Relaxed point defects in Ag2MgGeO4 (I-4)

Each is one defect in a periodic cell, named by the atoms that it adds and removes. Nearby atoms may have rearranged, and its site needn't be the most stable one. Unless it was free, the lattice is the bulk crystal's, which may come from another functional.

One interstitial Ag atom (Ag17Ge8Mg8O32, charge +3), loosely relaxed in r2SCAN:
65
Lattice="-10.1082 0 0 0 -10.1082 0 -5.0541 -5.0541 8.5989" pbc="T T T"
Mg -7.497 -2.559 0.012
Mg -7.551 -7.567 0.108
Mg -2.458 -7.46 0.084
Ag -10.098 -4.96 0.082
O -3.341 -8.91 1.046
O -1.719 -1.21 0.966
O -6.688 -1.192 1.135
O -8.423 -8.926 1.198
O -8.33 -3.872 1.184
O -3.274 -3.886 1.17
O -1.557 -6.216 1.292
Ag -4.937 -5.163 1.324
O -6.728 -6.28 1.357
Ag -10.079 -2.444 1.786
Ge -2.541 -10.164 2.019
Ag -5.037 -7.919 2.141
Ge -7.589 -10.162 2.161
Ge -7.629 -5.039 2.303
Ge -2.312 -4.943 2.262
Ag -10.047 -7.667 2.414
Ag -5.181 -2.481 2.472
O -8.776 -11.068 3.121
O -3.741 -10.966 3.059
O -11.5 -9.365 3.119
O -11.311 -3.968 3.206
O -6.452 -9.355 3.268
O -8.816 -5.89 3.274
O -3.585 -5.727 3.27
O -6.4 -4.228 3.319
Ag -2.558 -7.6 3.961
Mg -10.146 -10.23 4.206
Mg -4.986 -10.114 4.297
Ag -7.477 -7.554 4.29
Ag -12.675 -12.526 4.397
Ag -7.58 -12.531 4.439
Mg -10.095 -4.933 4.353
Mg -4.981 -5.009 4.45
O -9.389 -8.73 5.235
O -4.133 -8.699 5.334
O -11.078 -6.301 5.311
O -10.873 -11.527 5.467
O -5.803 -11.406 5.496
O -5.86 -6.382 5.484
O -9.143 -3.784 5.576
O -4.153 -3.661 5.559
Ag -7.522 -9.951 6.046
Ge -10.152 -7.459 6.244
Ag -12.807 -10.142 6.422
Ge -5.008 -7.61 6.442
Ge -10.06 -12.722 6.518
Ge -5 -12.577 6.558
Ag -12.625 -5.042 6.621
Ag -7.447 -5.026 6.605
O -11.297 -8.363 7.305
O -8.906 -6.764 7.297
Ag -10.059 -10.029 7.397
O -6.225 -8.498 7.387
O -8.884 -11.756 7.484
O -13.961 -6.824 7.535
O -11.249 -13.457 7.592
O -6.201 -13.413 7.563
O -13.937 -11.737 7.6
Mg -7.613 -7.649 8.474
Ag -10.107 -5.171 8.506
Ag -15.054 -5.037 8.467

One interstitial Ag atom (Ag17Ge8Mg8O32, charge +2, atomic moments summing to 1 μB), relaxed in r2SCAN:
65
Lattice="-10.1082 0 0 0 -10.1082 0 -5.0541 -5.0541 8.5989" pbc="T T T"
Mg -7.503 -2.565 0.014
Mg -7.543 -7.569 0.108
Mg -2.463 -7.459 0.091
Ag -10.093 -4.94 0.073
O -1.738 -1.2 0.953
O -3.347 -8.899 1.064
O -6.697 -1.193 1.122
O -8.411 -8.931 1.185
O -8.311 -3.881 1.188
O -3.266 -3.87 1.164
O -1.57 -6.202 1.285
Ag -4.945 -5.158 1.316
O -6.735 -6.3 1.373
Ag -10.091 -2.447 1.802
Ge -2.55 -10.167 2.023
Ge -7.584 -10.163 2.155
Ag -5.03 -7.885 2.167
Ge -7.632 -5.052 2.312
Ge -2.316 -4.929 2.259
Ag -10.062 -7.664 2.357
Ag -5.19 -2.5 2.458
O -8.77 -11.054 3.125
O -3.753 -10.972 3.055
O -11.504 -9.385 3.121
O -11.312 -3.966 3.213
O -6.443 -9.358 3.26
O -8.828 -5.896 3.273
O -3.577 -5.704 3.281
O -6.407 -4.248 3.336
Ag -2.546 -7.6 3.967
Mg -10.141 -10.221 4.2
Mg -4.988 -10.123 4.293
Ag -7.484 -7.556 4.306
Ag -12.689 -12.531 4.407
Ag -7.56 -12.524 4.438
Mg -10.097 -4.937 4.35
Mg -4.977 -5.004 4.453
O -9.403 -8.721 5.231
O -4.138 -8.72 5.334
O -11.081 -6.289 5.319
O -10.858 -11.525 5.455
O -5.792 -11.403 5.508
O -5.841 -6.393 5.468
O -9.145 -3.783 5.56
O -4.16 -3.663 5.573
Ag -7.529 -9.963 6.054
Ge -10.16 -7.456 6.247
Ag -12.782 -10.157 6.394
Ge -5.003 -7.62 6.434
Ge -10.052 -12.722 6.507
Ge -4.995 -12.573 6.577
Ag -12.625 -5.042 6.639
Ag -7.431 -5.023 6.606
O -11.31 -8.354 7.302
O -8.912 -6.773 7.298
Ag -10.062 -10.03 7.395
O -6.234 -8.493 7.376
O -8.879 -11.771 7.485
O -13.955 -6.836 7.523
O -11.249 -13.45 7.578
O -6.194 -13.394 7.587
O -13.921 -11.737 7.605
Mg -7.613 -7.643 8.467
Ag -10.092 -5.164 8.519
Ag -15.064 -5.054 8.484
